Relaxed surfaces of Ca2Rh3P3 (Immm)

Miller indices refer to the conventional cell with roughly a = 4.0 Å, b = 4.0 Å, c = 33.7 Å. A slab's termination, or an adsorbate's site, needn't be the most stable one. Unless it was free, the lattice is the bulk crystal's, which may come from another functional.

A (001) slab (4 Ca, 6 P and 6 Rh atoms), relaxed in RPBE with the first 8 atoms held:
16
Lattice="4.0357 0 0 0 4.089 0 0 0 30.7932" pbc="T T F"
P 0 0 6.368
Rh 2.018 0 7.534
Rh 0 2.045 7.591
P 2.018 2.045 8.854
Ca 0 0 10.108
P 2.018 2.045 11.194
Rh 0 2.045 12.332
Ca 2.018 0 13.619
P 0 2.045 14.655
Rh 0 0 16.072
Rh 2.018 2.045 16.084
P 0 2.045 17.465
Ca 2.018 0 18.538
Rh 0 2.045 19.783
P 2.018 2.045 20.983
Ca 0 0 21.822

A (001) slab with H added as an adsorbate (16 Ca, 1 H, 24 P and 24 Rh atoms), relaxed in RPBE with the first 32 atoms held:
65
Lattice="0 8.1781 0 -8.0713 -4.089 0 0 0 30.7932" pbc="T T F"
P -4.036 0 6.368
P 0 0 6.368
P -4.036 4.089 6.368
P 0 4.089 6.368
Rh -6.053 0 7.534
Rh -2.018 0 7.534
Rh -6.053 4.089 7.534
Rh -2.018 4.089 7.534
Rh -4.036 -2.045 7.591
Rh -4.036 2.045 7.591
Rh 0 2.045 7.591
Rh 0 6.134 7.591
P -6.053 -2.045 8.854
P -6.053 2.045 8.854
P -2.018 2.045 8.854
P -2.018 6.134 8.854
Ca -4.036 0 10.108
Ca 0 0 10.108
Ca -4.036 4.089 10.108
Ca 0 4.089 10.108
P -6.053 -2.045 11.194
P -6.053 2.045 11.194
P -2.018 2.045 11.194
P -2.018 6.134 11.194
Rh -4.036 -2.045 12.332
Rh -4.036 2.045 12.332
Rh 0 2.045 12.332
Rh 0 6.134 12.332
Ca -6.053 0 13.619
Ca -2.018 0 13.619
Ca -6.053 4.089 13.619
Ca -2.018 4.089 13.619
P -4.049 -2.044 14.654
P -8.058 2.044 14.654
P -4.036 2.043 14.651
P 0 2.046 14.651
Rh -6.052 -2.045 16.105
Rh -4.033 -0.007 16.061
Rh -6.055 2.045 16.105
Rh -2.018 2.045 16.077
Rh -4.032 4.097 16.065
Rh -0.003 4.096 16.061
Rh -2.018 6.134 16.1
Rh -0.004 8.17 16.065
P -8.052 -2.05 17.468
P -4.054 2.05 17.468
P -4.016 6.131 17.467
P -0.019 6.136 17.467
Ca -6.053 0 18.487
Ca -2.036 0.102 18.485
Ca -1.999 3.987 18.485
Ca -6.053 4.089 18.514
Rh -8.006 -2.099 19.78
Rh -4.101 2.099 19.78
Rh -3.638 6.096 19.787
Rh -0.398 6.171 19.787
P -5.871 -2.009 20.692
P -6.236 2.009 20.692
P -2.018 2.045 20.826
P -2.018 6.134 21.561
Ca -8.07 -0.015 21.721
Ca -4.037 0.015 21.721
Ca -7.852 4.053 22.006
Ca -4.255 4.125 22.006
H -6.053 4.089 23.431

A (001) slab with H added as an adsorbate (16 Ca, 1 H, 24 P and 24 Rh atoms), relaxed in RPBE with the first 32 atoms held:
65
Lattice="0 8.1781 0 -8.0713 -4.089 0 0 0 30.7932" pbc="T T F"
P -4.036 0 6.368
P 0 0 6.368
P -4.036 4.089 6.368
P 0 4.089 6.368
Rh -6.053 0 7.534
Rh -2.018 0 7.534
Rh -6.053 4.089 7.534
Rh -2.018 4.089 7.534
Rh -4.036 -2.045 7.591
Rh -4.036 2.045 7.591
Rh 0 2.045 7.591
Rh 0 6.134 7.591
P -6.053 -2.045 8.854
P -6.053 2.045 8.854
P -2.018 2.045 8.854
P -2.018 6.134 8.854
Ca -4.036 0 10.108
Ca 0 0 10.108
Ca -4.036 4.089 10.108
Ca 0 4.089 10.108
P -6.053 -2.045 11.194
P -6.053 2.045 11.194
P -2.018 2.045 11.194
P -2.018 6.134 11.194
Rh -4.036 -2.045 12.332
Rh -4.036 2.045 12.332
Rh 0 2.045 12.332
Rh 0 6.134 12.332
Ca -6.053 0 13.619
Ca -2.018 0 13.619
Ca -6.053 4.089 13.619
Ca -2.018 4.089 13.619
P -8.053 -2.046 14.656
P -4.036 -2.044 14.654
P -4.054 2.043 14.656
P 0.001 6.134 14.654
Rh -6.035 -2.043 16.116
Rh -8.068 0.006 16.065
Rh -4.04 -0.003 16.072
Rh -6.072 2.046 16.116
Rh -2.018 2.047 16.052
Rh -8.067 4.086 16.072
Rh -4.039 4.095 16.065
Rh -2.018 6.136 16.072
P -8.048 -2.046 17.444
P -4.059 2.043 17.444
P -3.997 6.131 17.511
P -0.039 6.131 17.511
Ca -2.018 0.105 18.45
Ca -2.018 3.986 18.449
Ca -6.06 0.004 18.561
Ca -6.047 4.093 18.561
Rh -7.999 -2.039 19.728
Rh -4.108 2.05 19.728
Rh -3.538 6.142 19.849
Rh -0.498 6.142 19.849
P -2.018 2.068 20.783
P -5.893 -2.054 20.906
P -6.214 2.035 20.906
Ca -4.118 0.037 21.734
Ca -7.989 4.126 21.734
P -2.018 6.004 21.668
Ca -7.967 -0.044 21.785
Ca -4.14 4.045 21.785
H -2.018 -0.987 22.611

A (001) slab with H added as an adsorbate (16 Ca, 1 H, 24 P and 24 Rh atoms), relaxed in RPBE with the first 32 atoms held:
65
Lattice="0 8.1781 0 -8.0713 -4.089 0 0 0 30.7932" pbc="T T F"
Ca -4.036 0 6.466
Ca 0 0 6.466
Ca -4.036 4.089 6.466
Ca 0 4.089 6.466
P -6.053 -2.045 7.303
P -6.053 2.045 7.303
P -2.018 2.045 7.303
P -2.018 6.134 7.303
Rh -4.036 -2.045 8.501
Rh -4.036 2.045 8.501
Rh 0 2.045 8.501
Rh 0 6.134 8.501
Ca -6.053 0 9.758
Ca -2.018 0 9.758
Ca -6.053 4.089 9.758
Ca -2.018 4.089 9.758
P -4.036 -2.045 10.812
P -4.036 2.045 10.812
P 0 2.045 10.812
P 0 6.134 10.812
Rh -6.053 -2.045 12.222
Rh -4.036 0 12.222
Rh 0 0 12.222
Rh -6.053 2.045 12.222
Rh -2.018 2.045 12.222
Rh -4.036 4.089 12.222
Rh 0 4.089 12.222
Rh -2.018 6.134 12.222
P -4.036 -2.045 13.633
P -4.036 2.045 13.633
P 0 2.045 13.633
P 0 6.134 13.633
Ca -6.056 0 14.671
Ca -2.015 0 14.67
Ca -6.056 4.089 14.67
Ca -2.015 4.089 14.671
Rh -4.036 -2.045 15.956
Rh -4.036 2.045 15.956
Rh 0 2.048 15.967
Rh 0 6.13 15.967
P -6.049 -2.043 17.118
P -6.049 2.043 17.118
P -2.022 2.046 17.118
P -2.022 6.132 17.118
Ca -4.033 0 18.162
Ca 0 0 18.158
Ca -4.039 4.089 18.162
Ca 0 4.089 18.168
P -6.062 -2.044 19.439
P -6.062 2.044 19.439
P -2.01 2.045 19.439
P -2.01 6.133 19.439
Rh -4.036 -2.045 20.687
Rh -6.047 0 20.745
Rh -4.036 2.045 20.687
Rh 0 2.048 20.73
Rh -2.025 4.089 20.745
Rh 0 6.13 20.73
Rh -2.018 0 20.776
Rh -6.054 4.089 20.776
P -4.03 0 21.914
P -4.042 4.089 21.914
P 0 4.089 21.928
P 0 0 21.964
H 0 0 23.4

A (001) slab (16 Ca, 24 P and 24 Rh atoms), relaxed in RPBE with the first 32 atoms held:
64
Lattice="0 8.1781 0 -8.0713 -4.089 0 0 0 30.7932" pbc="T T F"
P -4.036 0 6.368
P 0 0 6.368
P -4.036 4.089 6.368
P 0 4.089 6.368
Rh -6.053 0 7.534
Rh -2.018 0 7.534
Rh -6.053 4.089 7.534
Rh -2.018 4.089 7.534
Rh -4.036 -2.045 7.591
Rh -4.036 2.045 7.591
Rh 0 2.045 7.591
Rh 0 6.134 7.591
P -6.053 -2.045 8.854
P -6.053 2.045 8.854
P -2.018 2.045 8.854
P -2.018 6.134 8.854
Ca -4.036 0 10.108
Ca 0 0 10.108
Ca -4.036 4.089 10.108
Ca 0 4.089 10.108
P -6.053 -2.045 11.194
P -6.053 2.045 11.194
P -2.018 2.045 11.194
P -2.018 6.134 11.194
Rh -4.036 -2.045 12.332
Rh -4.036 2.045 12.332
Rh 0 2.045 12.332
Rh 0 6.134 12.332
Ca -6.053 0 13.619
Ca -2.018 0 13.619
Ca -6.053 4.089 13.619
Ca -2.018 4.089 13.619
P -8.064 -2.045 14.652
P -4.042 -2.044 14.656
P -8.065 2.044 14.656
P -4.043 2.045 14.652
Rh -6.042 -2.045 16.113
Rh -8.066 0.009 16.062
Rh -4.041 -0.009 16.062
Rh -6.065 2.045 16.113
Rh -2.018 2.045 16.064
Rh -8.066 4.08 16.063
Rh -4.041 4.098 16.063
Rh -2.018 6.134 16.076
P -8.051 -2.045 17.455
P -4.056 2.045 17.455
P -4.015 6.134 17.491
P -0.021 6.134 17.491
Ca -2.018 0.097 18.443
Ca -2.018 3.992 18.443
Ca -6.053 0 18.561
Ca -6.053 4.089 18.561
Rh -7.991 -2.044 19.753
Rh -4.116 2.044 19.753
Rh -3.55 6.135 19.794
Rh -0.485 6.132 19.794
P -2.018 2.045 20.739
P -5.882 -2.047 20.87
P -6.225 2.047 20.87
P -2.018 6.134 21.688
Ca -8.046 0.007 21.762
Ca -4.061 -0.007 21.762
Ca -8.048 4.081 21.763
Ca -4.059 4.097 21.763

A (001) slab with O added as an adsorbate (16 Ca, 1 O, 24 P and 24 Rh atoms), relaxed in RPBE with the first 32 atoms held:
65
Lattice="0 8.1781 0 -8.0713 -4.089 0 0 0 30.7932" pbc="T T F"
P -4.036 0 6.368
P 0 0 6.368
P -4.036 4.089 6.368
P 0 4.089 6.368
Rh -6.053 0 7.534
Rh -2.018 0 7.534
Rh -6.053 4.089 7.534
Rh -2.018 4.089 7.534
Rh -4.036 -2.045 7.591
Rh -4.036 2.045 7.591
Rh 0 2.045 7.591
Rh 0 6.134 7.591
P -6.053 -2.045 8.854
P -6.053 2.045 8.854
P -2.018 2.045 8.854
P -2.018 6.134 8.854
Ca -4.036 0 10.108
Ca 0 0 10.108
Ca -4.036 4.089 10.108
Ca 0 4.089 10.108
P -6.053 -2.045 11.194
P -6.053 2.045 11.194
P -2.018 2.045 11.194
P -2.018 6.134 11.194
Rh -4.036 -2.045 12.332
Rh -4.036 2.045 12.332
Rh 0 2.045 12.332
Rh 0 6.134 12.332
Ca -6.053 0 13.619
Ca -2.018 0 13.619
Ca -6.053 4.089 13.619
Ca -2.018 4.089 13.619
P -4.032 2.044 14.654
P -0.004 2.044 14.657
P -4.031 6.133 14.657
P -0.003 6.133 14.654
Rh -6.053 -2.044 16.071
Rh -4.028 -0.008 16.063
Rh -0.008 0.006 16.073
Rh -6.053 2.039 16.066
Rh -2.008 2.044 16.113
Rh -4.028 4.095 16.073
Rh -0.008 4.081 16.063
Rh -2.028 6.133 16.113
P -8.045 -2.045 17.495
P -4.062 -2.045 17.495
P -4.011 2.044 17.459
P -0.024 6.133 17.459
Ca -6.053 0.067 18.426
Ca -6.053 4.003 18.438
Ca -2.021 0.011 18.574
Ca -2.014 4.1 18.574
Rh -3.964 2.079 19.752
Rh -0.072 6.168 19.752
Rh -7.599 -2.056 19.864
Rh -4.508 -2.056 19.864
P -6.053 1.973 20.686
P -1.848 2.067 20.902
P -2.188 6.156 20.902
P -6.053 -1.93 21.625
Ca -3.947 0.05 21.761
Ca -0.088 4.139 21.761
Ca -8.039 4.102 21.862
Ca -4.068 4.102 21.862
O -6.053 4.923 22.69

A (001) slab with O added as an adsorbate (16 Ca, 1 O, 24 P and 24 Rh atoms), relaxed in RPBE with the first 32 atoms held:
65
Lattice="0 8.1781 0 -8.0713 -4.089 0 0 0 30.7932" pbc="T T F"
P -4.036 0 6.368
P 0 0 6.368
P -4.036 4.089 6.368
P 0 4.089 6.368
Rh -6.053 0 7.534
Rh -2.018 0 7.534
Rh -6.053 4.089 7.534
Rh -2.018 4.089 7.534
Rh -4.036 -2.045 7.591
Rh -4.036 2.045 7.591
Rh 0 2.045 7.591
Rh 0 6.134 7.591
P -6.053 -2.045 8.854
P -6.053 2.045 8.854
P -2.018 2.045 8.854
P -2.018 6.134 8.854
Ca -4.036 0 10.108
Ca 0 0 10.108
Ca -4.036 4.089 10.108
Ca 0 4.089 10.108
P -6.053 -2.045 11.194
P -6.053 2.045 11.194
P -2.018 2.045 11.194
P -2.018 6.134 11.194
Rh -4.036 -2.045 12.332
Rh -4.036 2.045 12.332
Rh 0 2.045 12.332
Rh 0 6.134 12.332
Ca -6.053 0 13.619
Ca -2.018 0 13.619
Ca -6.053 4.089 13.619
Ca -2.018 4.089 13.619
P -4.044 -2.045 14.653
P -8.061 2.045 14.655
P -4.039 2.045 14.659
P 0.001 2.045 14.652
Rh -6.049 -2.045 16.102
Rh -8.07 0.01 16.057
Rh -4.039 -0.007 16.073
Rh -6.061 2.045 16.108
Rh -2.016 2.045 16.089
Rh -8.07 4.079 16.057
Rh -4.039 4.096 16.073
Rh -2.02 6.134 16.086
P -8.033 -2.045 17.462
P -4.044 2.045 17.489
P -4.034 6.134 17.469
P -0.031 6.134 17.485
Ca -6.072 0.071 18.508
Ca -2.012 0.104 18.456
Ca -6.072 4.019 18.508
Ca -2.012 3.985 18.456
Rh -7.954 -2.045 19.811
Rh -4.086 2.045 19.821
Rh -3.604 6.134 19.793
Rh -0.47 6.134 19.795
P -5.818 -2.045 20.591
P -2.001 2.045 20.786
P -6.206 2.045 20.928
P -2.013 6.134 21.647
Ca -8.068 0.008 21.804
Ca -8.068 4.081 21.804
Ca -4.135 -0.094 21.885
Ca -4.135 4.183 21.885
O -5.683 -2.045 22.296

A (001) slab with O added as an adsorbate (16 Ca, 1 O, 24 P and 24 Rh atoms), relaxed in RPBE with the first 32 atoms held:
65
Lattice="0 8.1781 0 -8.0713 -4.089 0 0 0 30.7932" pbc="T T F"
P -4.036 0 6.368
P 0 0 6.368
P -4.036 4.089 6.368
P 0 4.089 6.368
Rh -6.053 0 7.534
Rh -2.018 0 7.534
Rh -6.053 4.089 7.534
Rh -2.018 4.089 7.534
Rh -4.036 -2.045 7.591
Rh -4.036 2.045 7.591
Rh 0 2.045 7.591
Rh 0 6.134 7.591
P -6.053 -2.045 8.854
P -6.053 2.045 8.854
P -2.018 2.045 8.854
P -2.018 6.134 8.854
Ca -4.036 0 10.108
Ca 0 0 10.108
Ca -4.036 4.089 10.108
Ca 0 4.089 10.108
P -6.053 -2.045 11.194
P -6.053 2.045 11.194
P -2.018 2.045 11.194
P -2.018 6.134 11.194
Rh -4.036 -2.045 12.332
Rh -4.036 2.045 12.332
Rh 0 2.045 12.332
Rh 0 6.134 12.332
Ca -6.053 0 13.619
Ca -2.018 0 13.619
Ca -6.053 4.089 13.619
Ca -2.018 4.089 13.619
P -8.069 -2.045 14.65
P -4.038 -2.045 14.65
P -8.067 2.045 14.655
P -4.039 2.045 14.655
Rh -6.053 -2.045 16.124
Rh -4.033 0.002 16.055
Rh -0.003 -0.002 16.055
Rh -6.053 2.045 16.128
Rh -2.015 2.045 16.096
Rh -4.033 4.087 16.055
Rh -0.003 4.091 16.055
Rh -2.021 6.134 16.096
P -8.04 -2.045 17.468
P -4.067 -2.045 17.468
P -8.067 2.045 17.479
P -4.04 2.045 17.479
Ca -2.018 0 18.467
Ca -2.018 4.089 18.467
Ca -6.053 0.075 18.555
Ca -6.053 4.014 18.555
Rh -3.691 2.045 19.818
Rh -0.313 2.045 19.8
Rh -3.722 6.134 19.8
Rh -0.345 6.134 19.818
P -6.053 -2.045 20.577
P -6.053 2.045 20.887
P -2.028 2.045 21.534
P -2.008 6.134 21.534
Ca -7.98 -4.032 21.888
Ca -7.98 -0.057 21.888
Ca -4.127 -0.057 21.888
Ca -4.127 4.146 21.888
O -6.053 -2.045 22.292

A (001) slab with CO added as an adsorbate (1 C, 16 Ca, 1 O, 24 P and 24 Rh atoms), relaxed in RPBE with the first 32 atoms held:
66
Lattice="0 8.1781 0 -8.0713 -4.089 0 0 0 30.7932" pbc="T T F"
P -4.036 0 6.368
P 0 0 6.368
P -4.036 4.089 6.368
P 0 4.089 6.368
Rh -6.053 0 7.534
Rh -2.018 0 7.534
Rh -6.053 4.089 7.534
Rh -2.018 4.089 7.534
Rh -4.036 -2.045 7.591
Rh -4.036 2.045 7.591
Rh 0 2.045 7.591
Rh 0 6.134 7.591
P -6.053 -2.045 8.854
P -6.053 2.045 8.854
P -2.018 2.045 8.854
P -2.018 6.134 8.854
Ca -4.036 0 10.108
Ca 0 0 10.108
Ca -4.036 4.089 10.108
Ca 0 4.089 10.108
P -6.053 -2.045 11.194
P -6.053 2.045 11.194
P -2.018 2.045 11.194
P -2.018 6.134 11.194
Rh -4.036 -2.045 12.332
Rh -4.036 2.045 12.332
Rh 0 2.045 12.332
Rh 0 6.134 12.332
Ca -6.053 0 13.619
Ca -2.018 0 13.619
Ca -6.053 4.089 13.619
Ca -2.018 4.089 13.619
P -8.063 -2.045 14.652
P -4.046 2.045 14.65
P -4.033 6.133 14.657
P -0.003 6.134 14.656
Rh -6.039 -2.045 16.116
Rh -8.07 0.003 16.064
Rh -4.037 -0.001 16.057
Rh -6.068 2.044 16.114
Rh -2.018 2.044 16.059
Rh -8.07 4.085 16.063
Rh -4.037 4.09 16.057
Rh -2.019 6.133 16.094
P -8.059 -2.045 17.439
P -4.059 2.044 17.444
P -4.02 6.134 17.501
P -0.009 6.133 17.505
Ca -2.012 0.066 18.443
Ca -2.011 4.023 18.442
Ca -6.048 0.002 18.559
Ca -6.047 4.086 18.558
Rh -7.953 -2.048 19.74
Rh -4.126 2.041 19.755
Rh -3.617 6.131 19.831
Rh -0.37 6.135 19.849
P -2.002 2.043 20.679
P -5.853 -2.046 20.825
P -6.225 2.044 20.833
P -1.998 6.137 21.589
Ca -3.982 0.103 21.891
Ca -0.026 0.139 21.943
Ca -0.026 3.945 21.944
Ca -3.975 3.978 21.893
C -2.069 2.03 22.562
O -0.939 2.021 23.24

A (001) slab with CO added as an adsorbate (1 C, 16 Ca, 1 O, 24 P and 24 Rh atoms), relaxed in RPBE with the first 32 atoms held:
66
Lattice="0 8.1781 0 -8.0713 -4.089 0 0 0 30.7932" pbc="T T F"
P -4.036 0 6.368
P 0 0 6.368
P -4.036 4.089 6.368
P 0 4.089 6.368
Rh -6.053 0 7.534
Rh -2.018 0 7.534
Rh -6.053 4.089 7.534
Rh -2.018 4.089 7.534
Rh -4.036 -2.045 7.591
Rh -4.036 2.045 7.591
Rh 0 2.045 7.591
Rh 0 6.134 7.591
P -6.053 -2.045 8.854
P -6.053 2.045 8.854
P -2.018 2.045 8.854
P -2.018 6.134 8.854
Ca -4.036 0 10.108
Ca 0 0 10.108
Ca -4.036 4.089 10.108
Ca 0 4.089 10.108
P -6.053 -2.045 11.194
P -6.053 2.045 11.194
P -2.018 2.045 11.194
P -2.018 6.134 11.194
Rh -4.036 -2.045 12.332
Rh -4.036 2.045 12.332
Rh 0 2.045 12.332
Rh 0 6.134 12.332
Ca -6.053 0 13.619
Ca -2.018 0 13.619
Ca -6.053 4.089 13.619
Ca -2.018 4.089 13.619
P -8.068 -2.045 14.654
P -8.07 2.046 14.654
P -4.045 2.046 14.654
P -4.033 6.131 14.652
Rh -6.056 -2.049 16.105
Rh -4.033 0.005 16.054
Rh 0 0.008 16.064
Rh -6.046 2.04 16.104
Rh -2.015 2.044 16.104
Rh -4.033 4.08 16.058
Rh 0 4.08 16.066
Rh -2.023 6.132 16.091
P -4.065 -2.037 17.469
P -8.05 2.046 17.469
P -4.005 2.042 17.484
P -0.015 2.053 17.468
Ca -2.023 -0.098 18.473
Ca -6.029 0.016 18.489
Ca -6.038 4.021 18.487
Ca -2.049 4.216 18.502
Rh -4.143 -2.057 19.79
Rh -8.004 1.99 19.783
Rh -3.614 2.041 19.803
Rh -0.464 2.098 19.771
P -6.324 -2.17 20.567
P -5.856 1.997 20.743
P -2.015 6.186 20.827
P -2.021 2.111 21.621
Ca -0.028 8.163 21.772
Ca -7.844 -0.08 21.931
Ca -4.023 -0.04 21.937
Ca -4.138 4.148 21.886
C -5.76 -2.063 22.373
O -5.997 -0.978 23.107

A (001) slab (4 Ca, 6 P and 6 Rh atoms), relaxed in r2SCAN with the first 7 atoms held:
16
Lattice="3.9795 0 0 0 4.0192 0 0 0 30.6313" pbc="T T F"
P 1.99 2.01 12.386
Rh 0 2.01 13.521
Ca 1.99 0 14.791
P 0 2.01 15.821
Rh 0 0 17.223
Rh 1.99 2.01 17.223
P 0 2.01 18.626
P 0 0 7.647
Rh 1.99 0 8.805
Rh 0 2.01 8.861
P 1.99 2.01 10.11
Ca 0 0 11.365
Ca 1.99 0 19.674
Rh 0 2.01 20.909
P 1.99 2.01 22.091
Ca 0 0 22.933

A (017) slab (16 Ca, 24 P and 24 Rh atoms), relaxed in r2SCAN with the first 23 atoms held:
64
Lattice="3.9795 0 0 1.9898 21.927 0 0 0 27.3924" pbc="T T F"
P 3.98 7.949 11.513
Ca 3.98 17.417 11.454
P 1.99 0.994 12.09
Rh 3.98 10.314 12.155
P 1.99 19.633 12.22
P 3.98 12.679 12.796
Rh 3.98 0.062 12.869
Ca 3.98 3.211 12.856
Rh 3.98 6.185 12.988
P 1.99 5.314 13.716
Ca 1.99 8.448 13.715
Rh 1.99 11.603 13.696
Ca 1.99 14.758 13.677
P 1.99 17.892 13.676
Rh 3.98 17.021 14.404
Rh 1.99 1.217 14.523
Ca 3.98 19.995 14.537
P 3.98 10.527 14.596
P 1.99 3.573 15.173
Rh 3.98 12.892 15.238
P 3.98 0.285 15.303
Ca 3.98 5.789 15.939
P 3.98 15.257 15.88
P 1.99 12.446 7.57
Ca 1.99 9.259 7.651
Rh 1.99 6.211 7.8
Rh 3.98 11.607 8.057
Ca 3.98 14.649 8.319
P 3.98 5.471 8.473
Rh 3.98 17.964 8.637
P 1.99 16.984 9.035
P 3.98 20.247 9.083
Rh 3.98 7.631 9.222
Ca 3.98 0.523 9.661
Rh 3.98 3.512 9.725
P 3.98 10.079 9.736
Rh 1.99 19.412 9.882
P 1.99 2.659 10.516
Rh 1.99 9.037 10.643
Ca 1.99 12.16 10.6
P 1.99 15.293 10.552
Ca 1.99 5.755 10.713
Rh 3.98 14.438 11.288
Rh 3.98 20.6 11.463
Rh 3.98 2.601 15.933
Rh 3.98 8.769 16.11
Ca 1.99 17.441 16.681
P 1.99 7.916 16.846
Ca 1.99 11.053 16.797
Rh 1.99 14.172 16.76
P 1.99 20.556 16.909
Rh 1.99 3.79 17.511
Ca 1.99 0.734 17.722
P 3.98 13.131 17.673
Rh 3.98 19.615 17.651
Rh 3.98 15.609 18.166
P 3.98 2.955 18.31
P 1.99 6.218 18.358
Rh 3.98 5.24 18.755
P 3.98 17.693 18.787
Ca 3.98 8.565 19.075
Rh 3.98 11.602 19.36
Ca 1.99 13.946 19.687
P 1.99 10.781 19.839

A (116) slab (20 Ca, 30 P and 30 Rh atoms), relaxed in r2SCAN:
80
Lattice="5.656 0 0 -0.0841 18.8383 0 0 0 26.4708" pbc="T T F"
P -0.012 8.48 7.37
P 4.164 18.157 7.715
P 5.634 3.213 7.795
Ca 2.688 9.745 7.851
Ca 1.428 0.349 8.026
P 5.473 10.511 8.067
Ca 2.804 4.091 8.167
Rh 0.93 12.436 8.154
Rh 1.395 6.913 8.305
Rh 4.298 6.929 8.329
Ca 4.096 13.808 8.33
Rh 2.751 16.476 8.411
Rh 4.262 1.465 8.459
Rh 5.578 16.532 8.48
P 1.323 14.578 8.823
P 0.018 5.126 8.88
P 2.866 7.439 9.983
Rh 4.379 11.261 9.954
P 1.384 16.969 10.228
P 2.895 1.793 10.291
Ca 0.03 8.553 10.49
Rh 4.28 5.53 10.713
Ca 4.198 17.943 10.704
Ca 0.035 2.747 10.813
Rh 1.473 5.655 10.756
Rh -0.01 15.056 10.799
Rh 2.798 15.109 10.816
P 2.953 9.611 10.883
Ca 1.477 12.285 10.872
Rh 1.465 0.185 11.155
P 4.254 13.163 11.334
P 2.88 3.791 11.37
P 0.068 6.101 12.551
Rh 1.513 9.827 12.683
P 4.235 15.662 12.677
P 0.055 0.472 12.959
Ca 2.901 7.239 13.059
Rh 1.489 4.254 13.194
Rh 0.028 13.744 13.235
Rh 2.856 13.744 13.235
Ca 1.387 16.581 13.2
Rh 4.307 4.397 13.277
Ca 4.325 10.908 13.271
Ca 2.895 1.412 13.412
P 0.085 8.179 13.512
P 1.477 11.827 13.794
Rh 4.199 17.662 13.788
P 0.072 2.549 13.92
P 2.916 4.859 15.101
P 1.458 14.326 15.137
Rh 4.331 8.466 15.315
Ca 4.235 15.204 15.599
P 2.759 17.878 15.588
Rh 4.323 2.995 15.714
Ca 0.105 5.903 15.657
Rh 0.066 12.433 15.671
Rh 2.914 12.379 15.655
Rh 1.516 3.12 15.758
Ca 1.514 9.546 15.766
Ca 0.111 0.098 15.98
P 2.901 6.857 16.18
P 4.328 10.52 16.243
P 2.93 1.212 16.488
Rh 1.333 16.228 16.517
P 0.122 3.524 17.591
P 4.389 12.911 17.647
Rh 1.534 7.186 18.012
Rh 0.134 10.957 17.991
Rh 1.498 1.721 18.142
Rh 2.961 11.013 18.059
Ca 1.616 13.681 18.141
Rh 4.401 1.738 18.166
Ca 2.992 4.559 18.304
Rh 4.782 15.052 18.317
Ca 4.368 8.301 18.444
P 0.239 16.978 18.403
Ca 3.024 17.744 18.62
P 0.162 5.437 18.676
P 1.548 9.331 18.756
P 0.152 0.171 19.1

A (015) slab (24 Ca, 36 P and 36 Rh atoms), relaxed in r2SCAN:
96
Lattice="7.959 0 0 1.9898 19.5926 0 0 0 25.3711" pbc="T T F"
P 7.959 9.946 7.791
P 3.979 9.966 7.789
Rh 7.96 18.051 7.955
Ca 5.969 1.565 8.094
Ca 1.989 1.425 8.174
P 1.989 4.568 8.342
P 5.969 4.797 8.369
P 2.064 17.415 8.411
P 5.895 17.42 8.409
Rh 1.992 9.351 8.582
Rh 5.967 9.357 8.587
Ca 2.007 12.238 8.641
Ca 5.953 12.237 8.65
Rh 4.009 3.811 8.763
Rh 7.928 3.811 8.762
Ca 3.986 6.987 9.158
Ca 7.952 6.98 9.163
Rh 1.918 15.288 9.181
Rh 6.044 15.292 9.176
Rh 6.036 19.348 9.511
Rh 9.883 19.346 9.511
P 3.983 14.406 9.746
P 7.96 14.207 9.83
P 3.966 2.095 10.272
P 7.972 2.094 10.271
Rh 7.96 10.244 10.258
Rh 3.978 10.274 10.258
Ca 3.981 17.39 10.631
Ca 7.958 17.325 10.719
P 1.998 9.232 10.828
P 5.96 9.23 10.832
Rh 1.99 0.936 11.063
Rh 5.969 0.998 11.085
P 3.984 12.481 11.124
P 7.955 12.409 11.159
Ca 1.989 4.088 11.291
Ca 5.969 4.107 11.297
P 1.987 7.231 11.782
P 5.971 7.223 11.812
Rh 1.998 11.434 11.804
Rh 5.961 11.428 11.809
P 1.988 19.375 11.866
P 5.97 19.373 11.867
Ca 5.958 14.557 12.147
Ca 2.002 14.552 12.156
Rh 3.976 6.267 12.284
Rh 7.961 6.263 12.288
Rh 3.98 2.061 12.686
Rh 7.959 2.061 12.686
Rh 5.973 17.448 13.087
Rh 1.988 17.452 13.084
Ca 3.991 9.157 13.224
Ca 7.946 9.163 13.215
P 3.979 4.342 13.504
P 7.96 4.34 13.506
Rh 3.988 12.287 13.562
Rh 7.951 12.281 13.567
P 3.978 16.492 13.559
P 7.962 16.484 13.589
Ca 1.99 0.015 14.074
Ca 5.97 0.034 14.08
P 5.965 11.234 14.248
P 1.994 11.306 14.212
Rh 1.99 3.124 14.286
Rh 5.969 3.186 14.309
P 3.989 14.485 14.539
P 7.951 14.483 14.543
Ca 5.968 6.325 14.74
Ca 1.991 6.39 14.652
P 3.993 2.027 15.099
P 7.946 2.028 15.1
Rh 5.971 13.441 15.113
Rh 1.989 13.471 15.113
P 1.988 9.508 15.542
P 5.966 9.309 15.625
Rh 3.913 4.367 15.86
Rh 8.025 4.369 15.86
Rh 3.905 8.423 16.195
Rh 8.031 8.427 16.19
Ca 1.997 16.735 16.208
Ca 5.963 16.728 16.213
Rh 0.031 0.312 16.609
Rh 3.95 0.311 16.608
Ca 3.996 11.478 16.722
Ca 7.941 11.477 16.73
Rh 3.981 14.358 16.784
Rh 7.957 14.364 16.789
P 4.053 6.295 16.962
P 7.885 6.3 16.96
P 3.98 18.918 17.002
P 7.96 19.147 17.029
Ca 5.97 2.698 17.197
Ca 1.99 2.557 17.277
Rh 1.989 5.664 17.416
P 5.97 13.749 17.582
P 1.989 13.769 17.58
